Relaxed surfaces of ZnGa4GeTaHf (P2)

Miller indices refer to the conventional cell with roughly a = 5.2 Å, b = 5.4 Å, c = 5.2 Å, beta = 117.6°. A slab's termination, or an adsorbate's site, needn't be the most stable one. Unless it was free, the lattice is the bulk crystal's, which may come from another functional.

A (001) slab (12 Ga, 3 Ge, 3 Hf, 3 Ta and 3 Zn atoms), relaxed in r2SCAN with the first 8 atoms held:
24
Lattice="5.1714 0 0 0 5.3961 0 0 0 26.4925" pbc="T T F"
Ga 1.633 1.355 12.097
Ga 4.219 2.676 12.097
Hf 1.633 4.055 12.097
Ge 4.219 5.38 12.097
Zn 0.453 0.012 14.396
Ta 3.039 1.356 14.396
Ga 0.453 2.694 14.396
Ga 3.039 4.056 14.396
Ga 4.241 1.417 7.077
Ga 1.436 2.692 7.442
Hf 4.022 4.113 7.485
Ge 1.408 5.362 7.491
Ga 2.893 2.633 9.731
Ga 0.425 4.05 9.682
Zn 2.866 0.016 9.768
Ta 0.239 1.348 9.85
Ga 4.35 1.372 16.64
Ge 1.832 0.014 16.715
Ga 1.843 2.716 16.696
Hf 4.452 4.072 16.839
Ta 0.657 1.385 18.753
Zn 3.246 0.039 19.093
Ga 3.229 2.558 19.056
Ga 0.816 4.093 19.305

A (100) slab (12 Ga, 3 Ge, 3 Hf, 3 Ta and 3 Zn atoms), relaxed in r2SCAN with the first 8 atoms held:
24
Lattice="5.1669 0 0 0 5.3961 0 0 0 26.5025" pbc="T T F"
Ge 4.209 0.016 12.101
Ga 1.625 1.34 12.101
Ga 4.209 2.72 12.101
Ta 1.625 4.04 12.101
Hf 3.028 1.341 14.401
Ga 0.445 2.702 14.401
Ga 3.028 4.041 14.401
Zn 0.445 5.384 14.401
Ga 3.843 1.422 7.194
Ga 1.417 2.739 7.372
Ge 1.474 5.282 7.426
Ta 4.09 4.103 7.68
Hf 0.203 1.338 9.715
Zn 2.829 0.008 9.809
Ga 2.865 2.708 9.782
Ga 0.454 4.04 9.755
Ga 4.351 1.352 16.724
Ta 4.415 4.045 16.689
Ga 1.804 2.743 16.752
Ge 1.786 5.383 16.761
Zn 3.269 0 18.991
Hf 0.667 1.368 18.976
Ga 3.249 2.675 19.023
Ga 0.496 4.078 19.464

A (010) slab (24 Ga, 6 Ge, 6 Hf, 6 Ta and 6 Zn atoms), relaxed in r2SCAN with the first 20 atoms held:
48
Lattice="5.3891 0 0 -0.0086 8.8226 0 0 0 31.2167" pbc="T T F"
Zn 0 0 12.896
Ge 2.695 0 12.924
Ge -0.004 4.411 12.924
Zn 2.69 4.411 12.896
Hf 1.345 2.206 14.249
Ga 4.04 2.206 14.248
Ga 1.341 6.617 14.248
Hf 4.035 6.617 14.249
Ga 0 0 15.61
Ga 2.695 0 15.628
Ga -0.004 4.411 15.628
Ga 2.69 4.411 15.61
Ga 1.345 2.206 16.949
Ta 4.04 2.206 16.948
Ta 1.341 6.617 16.948
Ga 4.035 6.617 16.949
Zn 0 0 18.292
Ge 2.695 0 18.321
Ge -0.004 4.411 18.321
Zn 2.69 4.411 18.292
Zn 0 0 7.689
Ge 2.695 0 7.684
Ga 4.141 2.276 8.658
Ga 1.239 6.546 8.658
Hf 1.425 2.112 8.912
Hf 3.956 6.71 8.912
Ga 2.69 4.411 9.933
Ga -0.004 4.411 9.96
Ga 0 0 10.338
Ga 2.695 0 10.289
Ta 4.054 2.194 11.604
Ga 1.367 2.355 11.557
Ga 4.014 6.467 11.557
Ta 1.327 6.629 11.604
Ga 4.077 1.757 19.687
Hf 1.368 2.156 19.682
Hf 4.012 6.667 19.682
Ga 1.304 7.065 19.687
Ga 2.69 4.411 20.843
Ga -0.004 4.411 20.902
Ga 0 0 22.174
Ta 4.109 2.348 22.208
Ta 1.271 6.474 22.208
Ga 2.695 0 22.263
Ga 1.44 2.282 22.631
Ga 3.941 6.54 22.631
Ge -0.004 4.411 23.48
Zn 2.69 4.411 23.467

A (12-1) slab (20 Ga, 5 Ge, 5 Hf, 5 Ta and 5 Zn atoms), relaxed in r2SCAN with the first 8 atoms held:
40
Lattice="5.3891 0 0 -0.0086 10.342 0 0 0 24.2359" pbc="T T F"
Ta 1.349 0.226 12.107
Ga 4.044 0.227 12.108
Zn 0 2.809 12.103
Ge 2.695 2.824 12.128
Hf 1.345 5.397 12.107
Ga 4.04 5.396 12.106
Ga -0.004 7.998 12.132
Ga 2.69 7.989 12.117
Ga 4.157 2.942 7.029
Ga 4.045 7.661 7.234
Ga 0.117 5.209 7.368
Ge 2.518 10.327 7.413
Zn 5.322 0.018 7.494
Hf 1.448 2.628 7.484
Ga 2.7 5.239 7.514
Ta 1.348 7.797 7.75
Ga 1.344 4.085 9.747
Hf 4.026 9.155 9.722
Ga 2.716 1.461 9.774
Ga 5.356 1.507 9.758
Ta 4.035 4.003 9.842
Ge 0.009 6.586 9.78
Zn 2.708 6.587 9.836
Ga 1.335 9.365 9.786
Ga 0.04 4.162 14.414
Ga 2.737 4.227 14.445
Ga 1.372 6.72 14.448
Ta 4.063 6.795 14.405
Zn 2.684 9.319 14.403
Ga 1.369 1.41 14.456
Hf 4.058 1.625 14.489
Ge 5.328 9.334 14.523
Ta 1.449 3.007 16.494
Ga 2.716 0.363 16.743
Zn 5.363 5.558 16.678
Hf 1.378 8.153 16.717
Ge 2.549 5.621 16.783
Ga 0.111 0.499 16.853
Ga 4.166 3.129 17.007
Ga 4.075 8.055 17.159

A (10-1) slab (12 Ga, 3 Ge, 3 Hf, 3 Ta and 3 Zn atoms), relaxed in r2SCAN with the first 8 atoms held:
24
Lattice="5.3891 0 0 0 5.3961 0 0 0 26.0283" pbc="T T F"
Ga 1.349 1.34 11.911
Hf 4.044 1.341 11.911
Ta 1.349 4.04 11.911
Ga 4.044 4.041 11.911
Ge 0.004 0.016 14.117
Ga 0.004 2.72 14.117
Ga 2.699 2.702 14.117
Zn 2.699 5.384 14.117
Ga 4.099 1.345 7.116
Ga 1.221 4.038 7.103
Hf 1.414 1.339 7.509
Ta 3.927 4.047 7.612
Ga 5.38 2.726 9.62
Ga 2.683 2.713 9.681
Zn 0 5.386 9.66
Ge 2.703 5.394 9.666
Ta 4.13 4.072 16.25
Hf 1.324 1.342 16.333
Ga 4.007 1.374 16.465
Ga 1.451 4.041 16.462
Zn 5.384 5.389 18.418
Ga 5.368 2.709 18.523
Ge 2.727 0.007 18.602
Ga 2.733 2.741 18.687
